Relaxed surfaces of HgZn15S16Ga2Cl12Al2 (P-4)

Miller indices refer to the conventional cell with roughly a = 5.4 Å, c = 36.5 Å. A slab's termination, or an adsorbate's site, needn't be the most stable one. Unless it was free, the lattice is the bulk crystal's, which may come from another functional.

A (001) slab (2 Al, 12 Cl, 2 Ga, 1 Hg, 16 S and 15 Zn atoms), relaxed in r2SCAN+rVV10:
48
Lattice="5.3725 0 0 0 5.3725 0 0 0 47.8294" pbc="T T F"
Cl 3.992 1.396 7.024
Cl 1.38 3.976 7.024
Al 2.686 2.686 8.003
Cl 1.412 1.474 9.405
Cl 3.96 3.899 9.405
Zn 2.686 0 10.581
Cl 4.047 1.282 11.877
Cl 1.325 4.09 11.877
Zn 0 0 13.237
S 1.376 1.433 14.411
S 3.996 3.939 14.411
Zn 2.686 0 15.637
Ga 0 2.686 15.659
S 4.036 1.365 17.071
S 1.337 4.008 17.071
Zn 0 0 18.384
Zn 2.686 2.686 18.428
S 1.336 1.323 19.748
S 4.036 4.05 19.748
Zn 2.686 0 21.101
Zn 0 2.686 21.081
S 3.947 1.433 22.421
S 1.426 3.94 22.421
Hg 0 0 23.915
Zn 2.686 2.686 23.915
S 1.433 1.426 25.408
S 3.94 3.947 25.408
Zn 2.686 0 26.749
Zn 0 2.686 26.728
S 4.05 1.336 28.081
S 1.323 4.036 28.081
Zn 0 0 29.445
Zn 2.686 2.686 29.402
S 1.365 1.337 30.758
S 4.008 4.036 30.758
Ga 2.686 0 32.17
Zn 0 2.686 32.193
S 3.939 1.376 33.418
S 1.433 3.996 33.418
Zn 0 0 34.592
Cl 1.282 1.325 35.953
Cl 4.09 4.047 35.953
Zn 0 2.686 37.248
Cl 3.899 1.412 38.424
Cl 1.474 3.96 38.424
Al 2.686 2.686 39.827
Cl 1.396 1.38 40.805
Cl 3.976 3.992 40.805

A (001) slab (4 Al, 24 Cl, 4 Ga, 2 Hg, 32 S and 30 Zn atoms), relaxed in r2SCAN+rVV10 with the first 50 atoms held:
96
Lattice="5.3725 0 0 0 5.3725 0 0 0 84.1814" pbc="T T F"
Hg 0 0 23.915
Zn 2.686 2.686 23.915
S 1.433 1.426 25.408
S 3.94 3.947 25.408
Zn 2.686 0 26.748
Zn 0 2.686 26.728
S 4.05 1.336 28.08
S 1.323 4.036 28.08
Zn 0 0 29.444
Zn 2.686 2.686 29.401
S 1.365 1.337 30.757
S 4.008 4.036 30.757
Ga 2.686 0 32.168
Zn 0 2.686 32.191
S 3.939 1.376 33.417
S 1.434 3.996 33.417
Zn 0 0 34.59
Cl 1.284 1.326 35.948
Cl 4.089 4.046 35.948
Zn 0 2.686 37.243
Cl 3.898 1.408 38.413
Cl 1.475 3.964 38.413
Al 2.686 2.686 39.81
Cl 1.381 1.368 40.759
Cl 3.992 4.004 40.759
Cl 4.004 1.381 43.422
Cl 1.368 3.992 43.422
Al 2.686 2.686 44.372
Cl 1.408 1.475 45.769
Cl 3.964 3.898 45.769
Zn 2.686 0 46.939
Cl 4.046 1.284 48.234
Cl 1.326 4.089 48.234
Zn 0 0 49.592
S 1.376 1.434 50.765
S 3.996 3.939 50.765
Zn 2.686 0 51.99
Ga 0 2.686 52.013
S 4.036 1.365 53.424
S 1.337 4.008 53.424
Zn 0 0 54.737
Zn 2.686 2.686 54.78
S 1.336 1.323 56.101
S 4.036 4.05 56.101
Zn 0 2.686 57.433
Zn 2.686 0 57.454
S 3.947 1.433 58.773
S 1.426 3.94 58.773
Hg 0 0 60.267
Zn 2.686 2.686 60.267
Cl 3.992 1.396 7.024
Cl 1.38 3.976 7.024
Al 2.686 2.686 8.003
Cl 1.412 1.474 9.405
Cl 3.96 3.899 9.405
Zn 2.686 0 10.581
Cl 4.047 1.282 11.877
Cl 1.325 4.09 11.877
Zn 0 0 13.237
S 1.376 1.433 14.411
S 3.996 3.939 14.411
Zn 2.686 0 15.637
Ga 0 2.686 15.659
S 4.036 1.365 17.071
S 1.337 4.008 17.071
Zn 0 0 18.384
Zn 2.686 2.686 18.428
S 1.336 1.323 19.748
S 4.036 4.05 19.748
Zn 2.686 0 21.101
Zn 0 2.686 21.081
S 3.947 1.433 22.421
S 1.426 3.94 22.421
S 1.433 1.426 61.761
S 3.94 3.947 61.761
Zn 2.686 0 63.101
Zn 0 2.686 63.08
S 4.05 1.336 64.433
S 1.323 4.036 64.433
Zn 0 0 65.797
Zn 2.686 2.686 65.754
S 1.365 1.337 67.11
S 4.008 4.036 67.11
Ga 2.686 0 68.522
Zn 0 2.686 68.545
S 3.939 1.376 69.77
S 1.433 3.996 69.77
Zn 0 0 70.944
Cl 1.282 1.325 72.305
Cl 4.09 4.047 72.305
Zn 0 2.686 73.6
Cl 3.899 1.412 74.776
Cl 1.474 3.96 74.776
Al 2.686 2.686 76.179
Cl 1.396 1.38 77.157
Cl 3.976 3.992 77.157
